Relaxed structures from a DFT study of SiH3SiH2 adsorbed on Si-terminated TaSi2(10-12) precovered with 6.5 I per nm²

They can include metastable forms and reference structures, such as a clean host or a free molecule. Learned potentials proposed many of the starting structures, and made any amorphous part.

A slab (I10Si60Ta27), relaxed in rev-vdW-DF2 with the first 45 atoms held:
97
Lattice="14.3049 0 0 -4.6427 10.6756 0 0 0 22.5" pbc="T T F"
Si 10.787 1.638 6
Si 6.519 2.264 6.038
Si -0.298 5.197 6
Si 9.74 5.822 6.038
Si 2.923 8.755 6
Si -1.344 9.381 6.038
Si 13.721 0.529 6.488
Si 2.636 4.087 6.488
Si 5.857 7.646 6.488
Ta 8.317 0.564 6.88
Si 4.068 1.101 6.86
Ta 11.538 4.123 6.88
Si 7.289 4.66 6.86
Ta 0.454 7.681 6.88
Si 10.509 8.218 6.86
Ta 0.257 3.004 7.31
Ta 3.478 6.563 7.31
Ta 6.698 10.121 7.31
Ta 1.67 0.107 7.74
Ta 4.891 3.665 7.74
Ta 8.112 7.224 7.74
Si 9.069 3.049 7.759
Si -2.015 6.607 7.759
Si 1.205 10.166 7.759
Si 12.182 1.921 8.132
Si 1.098 5.48 8.132
Si 4.319 9.038 8.132
Si 6.761 2.045 8.581
Si 2.493 2.671 8.62
Si 9.981 5.604 8.581
Si 5.714 6.229 8.62
Si -1.103 9.162 8.581
Si 8.935 9.788 8.62
Si 9.695 0.936 9.069
Si -1.389 4.494 9.069
Si 1.831 8.053 9.069
Si 0.042 1.508 9.442
Si 3.263 5.067 9.442
Si 6.483 8.625 9.442
Ta 4.291 0.971 9.461
Ta 7.512 4.53 9.461
Ta 10.733 8.088 9.461
Ta 10.536 3.411 9.891
Ta -0.548 6.97 9.891
Ta 2.672 10.528 9.891
Ta 11.954 0.525 10.282
Si 5.059 3.462 10.31
Ta 0.869 4.092 10.28
Si 8.291 7.015 10.328
Ta 4.089 7.649 10.282
Si -2.799 10.55 10.319
Si 8.192 2.309 10.71
Si 11.414 5.898 10.697
Si 0.324 9.419 10.694
Si 12.782 3.095 11.139
Si 2.653 2.45 11.242
Si 5.899 6.03 11.249
Si 1.691 6.662 11.154
Si 4.91 10.222 11.171
Si 9.118 9.552 11.257
Si 5.72 1.395 11.717
Si 8.926 4.923 11.721
Si -2.158 8.449 11.78
Ta 0.259 1.429 11.978
Ta 3.487 4.997 11.966
Ta 6.712 8.554 11.976
Si 10.433 1.884 12.22
Si -0.684 5.449 12.175
Si 2.564 9 12.203
Ta 3.378 0.247 12.364
Ta 6.556 3.832 12.392
Ta 9.828 7.341 12.425
Ta 11.192 4.44 12.805
Si 12.209 0.323 12.906
Ta 7.965 0.875 12.925
Si 1.09 3.88 12.903
Si 4.333 7.442 12.909
Ta 0.122 8.005 12.866
Si 4.207 2.816 13.084
Si 7.44 6.385 13.137
Si -3.621 9.939 13.105
Si 8.853 3.203 13.494
Si 1.064 10.334 13.55
Si 13.002 2.731 13.713
Si 1.862 6.166 13.721
Si 5.152 9.797 13.737
Si -2.047 6.661 13.781
I 3.347 1.519 15.092
I 6.345 5.098 15.081
I 9.837 8.617 15.119
I 10.064 4.139 15.479
I 0.562 8.9 15.636
I 7.617 1.174 15.761
I -0.809 2.047 16.114
I 2.493 5.544 16.108
I 5.779 9.152 16.114
I -1.568 6.168 16.293

A slab (I10Si60Ta27), relaxed in rev-vdW-DF2 with the first 45 atoms held:
97
Lattice="14.3049 0 0 -4.6427 10.6756 0 0 0 22.5" pbc="T T F"
Si 10.787 1.638 6
Si 6.519 2.264 6.038
Si -0.298 5.197 6
Si 9.74 5.822 6.038
Si 2.923 8.755 6
Si -1.344 9.381 6.038
Si 13.721 0.529 6.488
Si 2.636 4.087 6.488
Si 5.857 7.646 6.488
Ta 8.317 0.564 6.88
Si 4.068 1.101 6.86
Ta 11.538 4.123 6.88
Si 7.289 4.66 6.86
Ta 0.454 7.681 6.88
Si 10.509 8.218 6.86
Ta 0.257 3.004 7.31
Ta 3.478 6.563 7.31
Ta 6.698 10.121 7.31
Ta 1.67 0.107 7.74
Ta 4.891 3.665 7.74
Ta 8.112 7.224 7.74
Si 9.069 3.049 7.759
Si -2.015 6.607 7.759
Si 1.205 10.166 7.759
Si 12.182 1.921 8.132
Si 1.098 5.48 8.132
Si 4.319 9.038 8.132
Si 6.761 2.045 8.581
Si 2.493 2.671 8.62
Si 9.981 5.604 8.581
Si 5.714 6.229 8.62
Si -1.103 9.162 8.581
Si 8.935 9.788 8.62
Si 9.695 0.936 9.069
Si -1.389 4.494 9.069
Si 1.831 8.053 9.069
Si 0.042 1.508 9.442
Si 3.263 5.067 9.442
Si 6.483 8.625 9.442
Ta 4.291 0.971 9.461
Ta 7.512 4.53 9.461
Ta 10.733 8.088 9.461
Ta 10.536 3.411 9.891
Ta -0.548 6.97 9.891
Ta 2.672 10.528 9.891
Ta 11.954 0.524 10.274
Si 5.06 3.456 10.313
Ta 0.864 4.088 10.277
Si 8.265 7 10.322
Ta 4.093 7.636 10.282
Si -2.799 10.569 10.324
Si 8.185 2.314 10.692
Si 11.394 5.876 10.693
Si 0.317 9.432 10.691
Si 12.77 3.091 11.142
Si 1.698 6.633 11.137
Si 4.914 10.184 11.137
Si 2.614 2.412 11.196
Si 9.093 9.551 11.23
Si 5.873 6.02 11.32
Si 5.693 1.322 11.744
Si 8.89 4.897 11.74
Si -2.195 8.454 11.766
Ta 0.234 1.421 11.979
Ta 3.472 4.949 11.992
Ta 6.707 8.527 11.991
Si 10.405 1.874 12.201
Si -0.665 5.419 12.185
Si 2.549 8.985 12.162
Ta 6.524 3.769 12.422
Ta 9.736 7.348 12.407
Ta 3.318 0.225 12.466
Ta 7.962 0.806 12.815
Ta 11.157 4.388 12.815
Ta 0.089 7.933 12.803
Si 12.235 0.395 12.888
Si 1.136 3.916 12.916
Si 4.366 7.511 12.932
Si 4.137 2.706 13.088
Si -3.694 9.926 13.107
Si 7.377 6.303 13.309
Si 8.798 3.146 13.528
Si -2.245 6.68 13.501
Si 0.983 10.227 13.522
Si -1.136 2.95 13.739
Si 2.107 6.507 13.732
Si 5.393 10.157 13.733
I 5.425 3.583 15.118
I 9.604 8.681 15.06
I 2.819 0.763 15.268
I 7.006 0.215 15.546
I 10.062 4.092 15.526
I -0.952 7.549 15.522
I 6.893 6.609 15.83
I -0.603 2.65 16.2
I 2.568 6.125 16.204
I 6.008 10.364 16.212

A slab (I10Si60Ta27), relaxed in rev-vdW-DF2 with the first 45 atoms held:
97
Lattice="14.3049 0 0 -4.6427 10.6756 0 0 0 22.5" pbc="T T F"
Si 10.787 1.638 6
Si 6.519 2.264 6.038
Si -0.298 5.197 6
Si 9.74 5.822 6.038
Si 2.923 8.755 6
Si -1.344 9.381 6.038
Si 13.721 0.529 6.488
Si 2.636 4.087 6.488
Si 5.857 7.646 6.488
Ta 8.317 0.564 6.88
Si 4.068 1.101 6.86
Ta 11.538 4.123 6.88
Si 7.289 4.66 6.86
Ta 0.454 7.681 6.88
Si 10.509 8.218 6.86
Ta 0.257 3.004 7.31
Ta 3.478 6.563 7.31
Ta 6.698 10.121 7.31
Ta 1.67 0.107 7.74
Ta 4.891 3.665 7.74
Ta 8.112 7.224 7.74
Si 9.069 3.049 7.759
Si -2.015 6.607 7.759
Si 1.205 10.166 7.759
Si 12.182 1.921 8.132
Si 1.098 5.48 8.132
Si 4.319 9.038 8.132
Si 6.761 2.045 8.581
Si 2.493 2.671 8.62
Si 9.981 5.604 8.581
Si 5.714 6.229 8.62
Si -1.103 9.162 8.581
Si 8.935 9.788 8.62
Si 9.695 0.936 9.069
Si -1.389 4.494 9.069
Si 1.831 8.053 9.069
Si 0.042 1.508 9.442
Si 3.263 5.067 9.442
Si 6.483 8.625 9.442
Ta 4.291 0.971 9.461
Ta 7.512 4.53 9.461
Ta 10.733 8.088 9.461
Ta 10.536 3.411 9.891
Ta -0.548 6.97 9.891
Ta 2.672 10.528 9.891
Ta 11.951 0.522 10.267
Si 5.044 3.449 10.324
Ta 0.863 4.083 10.284
Si 8.274 7.006 10.321
Ta 4.094 7.65 10.268
Si -2.807 10.561 10.32
Si 8.181 2.325 10.691
Si 11.413 5.882 10.709
Si 0.322 9.444 10.69
Si 12.784 3.101 11.147
Si 4.912 10.192 11.133
Si 2.674 2.439 11.216
Si 5.866 5.992 11.236
Si 1.695 6.655 11.153
Si 9.104 9.556 11.231
Si 5.682 1.36 11.751
Si 8.916 4.907 11.753
Si -2.184 8.468 11.755
Ta 0.246 1.428 11.965
Ta 3.452 4.996 12
Ta 6.685 8.536 11.981
Si 10.425 1.867 12.157
Si -0.624 5.439 12.194
Si 2.576 8.972 12.192
Ta 3.328 0.238 12.412
Ta 6.545 3.796 12.416
Ta 9.758 7.359 12.42
Ta 7.968 0.844 12.812
Ta 11.188 4.383 12.836
Ta 0.091 7.977 12.81
Si 12.194 0.331 12.871
Si 4.399 7.45 12.924
Si 1.179 3.776 12.966
Si 4.15 2.811 13.135
Si 7.388 6.349 13.117
Si -3.688 9.928 13.117
Si 8.87 3.138 13.504
Si -2.217 6.693 13.506
Si 1.016 10.272 13.494
Si 12.933 2.608 13.707
Si 5.324 10.071 13.73
Si 1.997 6.437 13.821
I 3.174 1.42 15.123
I 6.395 5.042 15.128
I 9.556 8.634 15.088
I 6.907 0.598 15.519
I -1.006 7.815 15.515
I 10.129 4.049 15.561
I 1.021 4.63 15.598
I 3.316 7.474 15.88
I 13.37 1.796 16.121
I 5.945 9.886 16.201

A slab (I10Si60Ta27), relaxed in rev-vdW-DF2 with the first 45 atoms held:
97
Lattice="14.3049 0 0 -4.6427 10.6756 0 0 0 22.5" pbc="T T F"
Si 10.787 1.638 6
Si 6.519 2.264 6.038
Si -0.298 5.197 6
Si 9.74 5.822 6.038
Si 2.923 8.755 6
Si -1.344 9.381 6.038
Si 13.721 0.529 6.488
Si 2.636 4.087 6.488
Si 5.857 7.646 6.488
Ta 8.317 0.564 6.88
Si 4.068 1.101 6.86
Ta 11.538 4.123 6.88
Si 7.289 4.66 6.86
Ta 0.454 7.681 6.88
Si 10.509 8.218 6.86
Ta 0.257 3.004 7.31
Ta 3.478 6.563 7.31
Ta 6.698 10.121 7.31
Ta 1.67 0.107 7.74
Ta 4.891 3.665 7.74
Ta 8.112 7.224 7.74
Si 9.069 3.049 7.759
Si -2.015 6.607 7.759
Si 1.205 10.166 7.759
Si 12.182 1.921 8.132
Si 1.098 5.48 8.132
Si 4.319 9.038 8.132
Si 6.761 2.045 8.581
Si 2.493 2.671 8.62
Si 9.981 5.604 8.581
Si 5.714 6.229 8.62
Si -1.103 9.162 8.581
Si 8.935 9.788 8.62
Si 9.695 0.936 9.069
Si -1.389 4.494 9.069
Si 1.831 8.053 9.069
Si 0.042 1.508 9.442
Si 3.263 5.067 9.442
Si 6.483 8.625 9.442
Ta 4.291 0.971 9.461
Ta 7.512 4.53 9.461
Ta 10.733 8.088 9.461
Ta 10.536 3.411 9.891
Ta -0.548 6.97 9.891
Ta 2.672 10.528 9.891
Ta 11.952 0.524 10.274
Si 5.046 3.461 10.306
Ta 0.867 4.108 10.33
Si 8.287 7.003 10.33
Ta 4.084 7.633 10.269
Si -2.802 10.56 10.318
Si 8.182 2.325 10.676
Si 11.4 5.891 10.718
Si 0.317 9.406 10.718
Si 12.787 3.091 11.149
Si 4.92 10.193 11.124
Si 5.898 6.008 11.22
Si 1.71 6.692 11.155
Si 9.096 9.525 11.222
Si 2.674 2.469 11.266
Si 5.711 1.393 11.659
Si 8.9 4.901 11.742
Si -2.192 8.435 11.738
Ta 0.243 1.39 11.986
Ta 3.505 4.986 11.969
Ta 6.697 8.534 11.972
Si 10.409 1.873 12.154
Si -0.73 5.452 12.19
Si 2.604 8.976 12.175
Ta 3.331 0.228 12.387
Ta 6.505 3.804 12.404
Ta 9.79 7.327 12.45
Ta 7.972 0.85 12.778
Ta 11.161 4.39 12.815
Si 12.171 0.316 12.892
Si 4.401 7.402 12.889
Si 1.051 3.699 12.976
Ta 0.042 8.071 12.969
Si 7.402 6.353 13.117
Si -3.729 9.886 13.122
Si 4.117 2.752 13.266
Si 1.587 5.923 13.449
Si 1.057 10.399 13.399
Si 8.826 3.134 13.476
Si 12.881 2.614 13.73
Si 5.218 9.934 13.705
Si -2.177 6.64 13.783
I 6.339 5.092 15.091
I 9.312 8.594 15.075
I -1.419 9.715 15.054
I 6.801 0.756 15.484
I 10.013 3.965 15.516
I 1.703 7.426 15.497
I 3.251 2.985 15.691
I -0.853 1.997 16.13
I 5.564 9.363 16.166
I -1.797 6.282 16.327

A slab (H5I10Si62Ta27), relaxed in rev-vdW-DF2 with the first 45 atoms held:
104
Lattice="14.3049 0 0 -4.6427 10.6756 0 0 0 25" pbc="T T F"
Si 10.787 1.638 6
Si 6.519 2.264 6.038
Si -0.298 5.197 6
Si 9.74 5.822 6.038
Si 2.923 8.755 6
Si -1.344 9.381 6.038
Si 13.721 0.529 6.488
Si 2.636 4.087 6.488
Si 5.857 7.646 6.488
Ta 8.317 0.564 6.88
Si 4.068 1.101 6.86
Ta 11.538 4.123 6.88
Si 7.289 4.66 6.86
Ta 0.454 7.681 6.88
Si 10.509 8.218 6.86
Ta 0.257 3.004 7.31
Ta 3.478 6.563 7.31
Ta 6.698 10.121 7.31
Ta 1.67 0.107 7.74
Ta 4.891 3.665 7.74
Ta 8.112 7.224 7.74
Si 9.069 3.049 7.759
Si -2.015 6.607 7.759
Si 1.205 10.166 7.759
Si 12.182 1.921 8.132
Si 1.098 5.48 8.132
Si 4.319 9.038 8.132
Si 6.761 2.045 8.581
Si 2.493 2.671 8.62
Si 9.981 5.604 8.581
Si 5.714 6.229 8.62
Si -1.103 9.162 8.581
Si 8.935 9.788 8.62
Si 9.695 0.936 9.069
Si -1.389 4.494 9.069
Si 1.831 8.053 9.069
Si 0.042 1.508 9.442
Si 3.263 5.067 9.442
Si 6.483 8.625 9.442
Ta 4.291 0.971 9.461
Ta 7.512 4.53 9.461
Ta 10.733 8.088 9.461
Ta 10.536 3.411 9.891
Ta -0.548 6.97 9.891
Ta 2.672 10.528 9.891
Ta 11.944 0.533 10.289
Si 5.059 3.451 10.306
Ta 0.86 4.096 10.305
Si 8.261 7.006 10.312
Ta 4.087 7.638 10.281
Si -2.796 10.585 10.306
Si 8.197 2.305 10.686
Si 11.403 5.861 10.698
Si 0.344 9.445 10.69
Si 2.666 2.44 11.14
Si 1.691 6.654 11.149
Si 4.911 10.207 11.147
Si 12.779 3.07 11.166
Si 9.065 9.559 11.214
Si 5.866 6.016 11.312
Si 5.722 1.322 11.725
Si 8.921 4.932 11.71
Si -2.134 8.446 11.686
Ta 3.463 4.968 11.978
Ta 6.698 8.523 11.992
Ta 0.304 1.443 12.082
Si 10.386 1.935 12.232
Si -0.705 5.482 12.178
Si 2.537 9.025 12.259
Ta 3.344 0.239 12.373
Ta 6.565 3.769 12.37
Ta 9.754 7.369 12.364
Ta 7.972 0.875 12.836
Ta 0.103 8.008 12.808
Si 12.171 0.334 12.917
Si 1.062 4.037 12.944
Ta 11.161 4.449 12.9
Si 4.31 7.395 12.906
Si 4.169 2.719 13.036
Si -3.672 9.82 13.007
Si 7.414 6.29 13.279
Si -2.245 6.771 13.496
Si 8.821 3.304 13.601
Si 1.938 6.351 13.744
Si 5.02 9.73 13.684
Si 1 10.34 13.734
Si 12.985 2.749 13.76
I 2.036 1.418 14.656
H 7.919 0.842 14.822
I 9.591 8.722 15.04
I 5.521 3.392 15.081
H 10.299 1.446 15.475
Si 8.896 1.956 15.451
I -1.014 7.713 15.474
I 10.819 4.781 15.718
I 7.257 6.269 15.84
I 2.381 5.793 16.181
I 4.995 9.245 16.185
I 13.262 2.078 16.256
I 0.949 10.514 16.325
Si 8.199 2.23 17.689
H 6.962 3.045 17.838
H 9.343 2.958 18.319
H 8.031 0.91 18.359

A slab (H5I10Si62Ta27), relaxed in rev-vdW-DF2 with the first 45 atoms held:
104
Lattice="14.3049 0 0 -4.6427 10.6756 0 0 0 25" pbc="T T F"
Si 10.787 1.638 6
Si 6.519 2.264 6.038
Si -0.298 5.197 6
Si 9.74 5.822 6.038
Si 2.923 8.755 6
Si -1.344 9.381 6.038
Si 13.721 0.529 6.488
Si 2.636 4.087 6.488
Si 5.857 7.646 6.488
Ta 8.317 0.564 6.88
Si 4.068 1.101 6.86
Ta 11.538 4.123 6.88
Si 7.289 4.66 6.86
Ta 0.454 7.681 6.88
Si 10.509 8.218 6.86
Ta 0.257 3.004 7.31
Ta 3.478 6.563 7.31
Ta 6.698 10.121 7.31
Ta 1.67 0.107 7.74
Ta 4.891 3.665 7.74
Ta 8.112 7.224 7.74
Si 9.069 3.049 7.759
Si -2.015 6.607 7.759
Si 1.205 10.166 7.759
Si 12.182 1.921 8.132
Si 1.098 5.48 8.132
Si 4.319 9.038 8.132
Si 6.761 2.045 8.581
Si 2.493 2.671 8.62
Si 9.981 5.604 8.581
Si 5.714 6.229 8.62
Si -1.103 9.162 8.581
Si 8.935 9.788 8.62
Si 9.695 0.936 9.069
Si -1.389 4.494 9.069
Si 1.831 8.053 9.069
Si 0.042 1.508 9.442
Si 3.263 5.067 9.442
Si 6.483 8.625 9.442
Ta 4.291 0.971 9.461
Ta 7.512 4.53 9.461
Ta 10.733 8.088 9.461
Ta 10.536 3.411 9.891
Ta -0.548 6.97 9.891
Ta 2.672 10.528 9.891
Ta 11.952 0.514 10.311
Si 5.045 3.474 10.3
Ta 0.845 4.081 10.287
Si 8.255 7.018 10.331
Ta 4.085 7.634 10.276
Si -2.814 10.544 10.307
Si 8.199 2.313 10.685
Si 11.412 5.878 10.712
Si 0.316 9.423 10.687
Si 2.593 2.403 11.124
Si 12.769 3.085 11.145
Si 9.19 9.587 11.148
Si 4.933 10.16 11.142
Si 1.692 6.611 11.163
Si 5.873 6.05 11.308
Si 5.725 1.298 11.67
Si 8.928 4.888 11.69
Si -2.206 8.452 11.75
Ta 0.247 1.432 11.948
Ta 3.468 4.974 12.094
Si 10.393 1.856 12.201
Si -0.655 5.435 12.223
Ta 6.776 8.547 12.245
Si 2.549 8.979 12.2
Ta 3.287 0.212 12.43
Ta 6.517 3.78 12.371
Ta 9.707 7.358 12.414
Ta 7.937 0.849 12.8
Ta 11.165 4.368 12.815
Ta 0.067 7.964 12.813
Si 12.24 0.376 12.949
Si 4.111 2.592 12.927
Si 4.368 7.515 12.921
Si 1.174 3.76 12.983
Si -3.762 9.923 13.173
Si 7.397 6.162 13.313
Si 8.789 3.182 13.506
Si -2.31 6.694 13.512
Si 0.948 10.283 13.496
Si 12.926 2.627 13.701
Si 5.239 10.14 13.766
Si 2.016 6.535 13.873
H 6.986 8.44 14.104
H 9.316 7.392 14.256
Si 8.651 8.982 14.269
I 4.812 4.181 14.751
I 2.696 0.775 15.216
I 6.739 0.695 15.488
I 10.088 4.059 15.517
I -1.101 7.762 15.489
I 1.071 4.597 15.581
I 7.054 6.322 15.949
I 3.102 7.54 16.068
I 13.257 1.931 16.162
I 5.682 10.255 16.269
Si 9.229 8.859 16.586
H 10.007 7.584 16.686
H -4.137 9.983 16.866
H 8.126 8.871 17.58

A slab (H5I10Si62Ta27), relaxed in rev-vdW-DF2 with the first 45 atoms held:
104
Lattice="14.3049 0 0 -4.6427 10.6756 0 0 0 25" pbc="T T F"
Si 10.787 1.638 6
Si 6.519 2.264 6.038
Si -0.298 5.197 6
Si 9.74 5.822 6.038
Si 2.923 8.755 6
Si -1.344 9.381 6.038
Si 13.721 0.529 6.488
Si 2.636 4.087 6.488
Si 5.857 7.646 6.488
Ta 8.317 0.564 6.88
Si 4.068 1.101 6.86
Ta 11.538 4.123 6.88
Si 7.289 4.66 6.86
Ta 0.454 7.681 6.88
Si 10.509 8.218 6.86
Ta 0.257 3.004 7.31
Ta 3.478 6.563 7.31
Ta 6.698 10.121 7.31
Ta 1.67 0.107 7.74
Ta 4.891 3.665 7.74
Ta 8.112 7.224 7.74
Si 9.069 3.049 7.759
Si -2.015 6.607 7.759
Si 1.205 10.166 7.759
Si 12.182 1.921 8.132
Si 1.098 5.48 8.132
Si 4.319 9.038 8.132
Si 6.761 2.045 8.581
Si 2.493 2.671 8.62
Si 9.981 5.604 8.581
Si 5.714 6.229 8.62
Si -1.103 9.162 8.581
Si 8.935 9.788 8.62
Si 9.695 0.936 9.069
Si -1.389 4.494 9.069
Si 1.831 8.053 9.069
Si 0.042 1.508 9.442
Si 3.263 5.067 9.442
Si 6.483 8.625 9.442
Ta 4.291 0.971 9.461
Ta 7.512 4.53 9.461
Ta 10.733 8.088 9.461
Ta 10.536 3.411 9.891
Ta -0.548 6.97 9.891
Ta 2.672 10.528 9.891
Ta 11.955 0.533 10.272
Si 5.058 3.467 10.302
Ta 0.848 4.077 10.258
Si 8.258 6.995 10.32
Ta 4.082 7.64 10.325
Si -2.811 10.548 10.312
Si 8.196 2.322 10.68
Si 11.395 5.878 10.703
Si 0.321 9.433 10.683
Si 2.577 2.396 11.142
Si 12.766 3.092 11.145
Si 4.92 10.191 11.139
Si 5.919 6.021 11.239
Si 1.705 6.63 11.165
Si 9.082 9.538 11.209
Si 5.741 1.296 11.681
Si 8.91 4.911 11.728
Si -2.206 8.45 11.756
Ta 0.221 1.407 11.967
Ta 6.699 8.528 11.999
Ta 3.48 4.98 12.091
Si 10.396 1.882 12.186
Si -0.635 5.418 12.206
Si 2.548 9.001 12.158
Ta 3.306 0.217 12.427
Ta 6.53 3.786 12.381
Ta 9.728 7.355 12.409
Ta 7.96 0.855 12.806
Ta 11.169 4.382 12.835
Ta 0.06 7.957 12.784
Si 12.208 0.381 12.873
Si 4.127 2.607 12.912
Si 1.128 3.776 12.884
Si 4.471 7.462 13.001
Si -3.711 9.919 13.089
Si 7.377 6.304 13.307
Si 8.794 3.185 13.524
Si -2.251 6.69 13.498
Si 0.983 10.252 13.493
Si 13.007 2.721 13.733
Si 5.38 10.175 13.728
Si 1.673 6.155 13.813
I 4.85 4.242 14.73
I 9.552 8.722 15.046
I 2.854 0.885 15.215
I 6.809 0.641 15.497
I 10.134 3.992 15.544
I 3.507 7.679 15.496
I -1.042 7.808 15.508
H -0.375 4.752 15.722
H 1.812 3.695 15.781
Si 1.09 5.014 15.813
I 7.172 6.385 15.951
I 13.44 1.923 16.13
I 5.919 10.227 16.228
Si 1.517 5.928 17.944
H 1.334 7.41 18.006
H 2.911 5.603 18.375
H 0.561 5.301 18.912

A slab (H5I10Si62Ta27), relaxed in rev-vdW-DF2 with the first 45 atoms held:
104
Lattice="14.3049 0 0 -4.6427 10.6756 0 0 0 25" pbc="T T F"
Si 10.787 1.638 6
Si 6.519 2.264 6.038
Si -0.298 5.197 6
Si 9.74 5.822 6.038
Si 2.923 8.755 6
Si -1.344 9.381 6.038
Si 13.721 0.529 6.488
Si 2.636 4.087 6.488
Si 5.857 7.646 6.488
Ta 8.317 0.564 6.88
Si 4.068 1.101 6.86
Ta 11.538 4.123 6.88
Si 7.289 4.66 6.86
Ta 0.454 7.681 6.88
Si 10.509 8.218 6.86
Ta 0.257 3.004 7.31
Ta 3.478 6.563 7.31
Ta 6.698 10.121 7.31
Ta 1.67 0.107 7.74
Ta 4.891 3.665 7.74
Ta 8.112 7.224 7.74
Si 9.069 3.049 7.759
Si -2.015 6.607 7.759
Si 1.205 10.166 7.759
Si 12.182 1.921 8.132
Si 1.098 5.48 8.132
Si 4.319 9.038 8.132
Si 6.761 2.045 8.581
Si 2.493 2.671 8.62
Si 9.981 5.604 8.581
Si 5.714 6.229 8.62
Si -1.103 9.162 8.581
Si 8.935 9.788 8.62
Si 9.695 0.936 9.069
Si -1.389 4.494 9.069
Si 1.831 8.053 9.069
Si 0.042 1.508 9.442
Si 3.263 5.067 9.442
Si 6.483 8.625 9.442
Ta 4.291 0.971 9.461
Ta 7.512 4.53 9.461
Ta 10.733 8.088 9.461
Ta 10.536 3.411 9.891
Ta -0.548 6.97 9.891
Ta 2.672 10.528 9.891
Ta 11.949 0.534 10.28
Si 5.077 3.481 10.324
Ta 0.858 4.093 10.283
Si 8.272 6.985 10.324
Ta 4.091 7.638 10.301
Si -2.814 10.57 10.291
Si 8.209 2.336 10.695
Si 11.404 5.858 10.69
Si 0.332 9.418 10.69
Si 4.922 10.199 11.147
Si 2.624 2.443 11.191
Si 12.759 3.106 11.162
Si 5.938 6.021 11.24
Si 1.703 6.638 11.164
Si 9.077 9.566 11.236
Si 5.742 1.329 11.679
Si -2.153 8.493 11.713
Si 8.922 4.911 11.784
Ta 0.248 1.441 11.956
Ta 6.705 8.514 12.003
Ta 3.505 4.986 12.076
Si 10.375 1.91 12.205
Si -0.684 5.483 12.203
Si 2.533 9.031 12.189
Ta 3.329 0.246 12.342
Ta 9.812 7.374 12.342
Ta 6.572 3.79 12.414
Ta 7.966 0.879 12.803
Si 12.16 0.322 12.897
Si 1.077 3.891 12.914
Ta 11.191 4.436 12.874
Si 4.297 7.564 12.934
Ta 0.082 8.009 12.883
Si 4.161 2.669 13.007
Si -3.647 9.947 13.042
Si 7.512 6.319 13.261
Si 0.971 10.323 13.488
Si -2.197 6.805 13.58
Si 12.947 2.616 13.72
Si 5.165 9.887 13.743
Si 8.956 3.149 13.789
Si 1.853 6.276 13.76
I 5.042 4.835 14.598
H 11.052 4.434 14.87
I 3.028 1.494 15.039
I 9.778 8.748 15.041
I 6.801 0.603 15.472
Si -2.258 5.528 15.481
H -0.924 4.886 15.655
I -0.427 8.405 15.713
I 8.037 5.904 15.818
I -0.786 1.948 16.121
I 5.587 9.183 16.144
I 9.586 2.479 16.23
I 2.082 5.669 16.266
Si 11.286 6.054 17.649
H 10.657 7.401 17.733
H 10.368 5.025 18.212
H -1.743 6.069 18.43

A slab (H5I10Si62Ta27), relaxed in rev-vdW-DF2 with the first 45 atoms held:
104
Lattice="14.3049 0 0 -4.6427 10.6756 0 0 0 25" pbc="T T F"
Si 10.787 1.638 6
Si 6.519 2.264 6.038
Si -0.298 5.197 6
Si 9.74 5.822 6.038
Si 2.923 8.755 6
Si -1.344 9.381 6.038
Si 13.721 0.529 6.488
Si 2.636 4.087 6.488
Si 5.857 7.646 6.488
Ta 8.317 0.564 6.88
Si 4.068 1.101 6.86
Ta 11.538 4.123 6.88
Si 7.289 4.66 6.86
Ta 0.454 7.681 6.88
Si 10.509 8.218 6.86
Ta 0.257 3.004 7.31
Ta 3.478 6.563 7.31
Ta 6.698 10.121 7.31
Ta 1.67 0.107 7.74
Ta 4.891 3.665 7.74
Ta 8.112 7.224 7.74
Si 9.069 3.049 7.759
Si -2.015 6.607 7.759
Si 1.205 10.166 7.759
Si 12.182 1.921 8.132
Si 1.098 5.48 8.132
Si 4.319 9.038 8.132
Si 6.761 2.045 8.581
Si 2.493 2.671 8.62
Si 9.981 5.604 8.581
Si 5.714 6.229 8.62
Si -1.103 9.162 8.581
Si 8.935 9.788 8.62
Si 9.695 0.936 9.069
Si -1.389 4.494 9.069
Si 1.831 8.053 9.069
Si 0.042 1.508 9.442
Si 3.263 5.067 9.442
Si 6.483 8.625 9.442
Ta 4.291 0.971 9.461
Ta 7.512 4.53 9.461
Ta 10.733 8.088 9.461
Ta 10.536 3.411 9.891
Ta -0.548 6.97 9.891
Ta 2.672 10.528 9.891
Ta 11.937 0.514 10.263
Si 5.02 3.444 10.321
Si 8.278 7.006 10.305
Ta 4.096 7.636 10.333
Si -2.802 10.561 10.342
Ta 0.857 4.102 10.396
Si 8.177 2.31 10.691
Si 11.362 5.887 10.698
Si 0.294 9.436 10.708
Si 2.77 2.432 11.062
Si 9.15 9.553 11.131
Si 4.934 10.176 11.12
Si 12.783 3.111 11.183
Si 5.84 5.982 11.244
Si 1.75 6.725 11.159
Si 5.7 1.318 11.605
Si 8.916 4.856 11.7
Si -2.189 8.481 11.79
Ta 0.192 1.377 11.974
Ta 6.792 8.564 12.049
Si 10.373 1.928 12.129
Ta 3.441 4.867 12.073
Si -0.886 5.491 12.109
Si 2.489 9.006 12.146
Ta 9.746 7.345 12.381
Ta 3.294 0.314 12.508
Ta 6.479 3.748 12.467
Ta 7.95 0.824 12.798
Ta 11.132 4.414 12.837
Si 12.105 0.406 12.857
Ta 0.072 7.987 12.87
Si 4.468 7.813 12.959
Si 7.408 6.211 13.076
Si -3.756 9.887 13.148
Si 1.719 2.975 13.202
Si 1.193 5.516 13.187
Si 4.185 2.635 13.42
Si 8.773 3.131 13.518
Si 0.937 10.37 13.497
Si 5.297 10.105 13.744
Si 12.838 2.587 13.757
H 5.933 2.652 13.833
Si -2.316 6.768 13.778
H 3.413 5.084 13.986
H 7.165 6.289 14.638
Si 4.286 6.227 14.65
I 8.557 8.611 14.665
Si 6.135 4.824 14.855
I -2.253 10.51 15.255
I 6.961 0.607 15.491
I 9.917 4.143 15.498
I 0.755 4.409 15.524
I 0.806 7.975 15.557
H 3.37 6.552 15.778
H 6.961 4.775 16.098
I 12.832 1.586 16.169
I 4.224 3.071 16.19
I 5.418 9.309 16.239
I -2.598 6.978 16.401
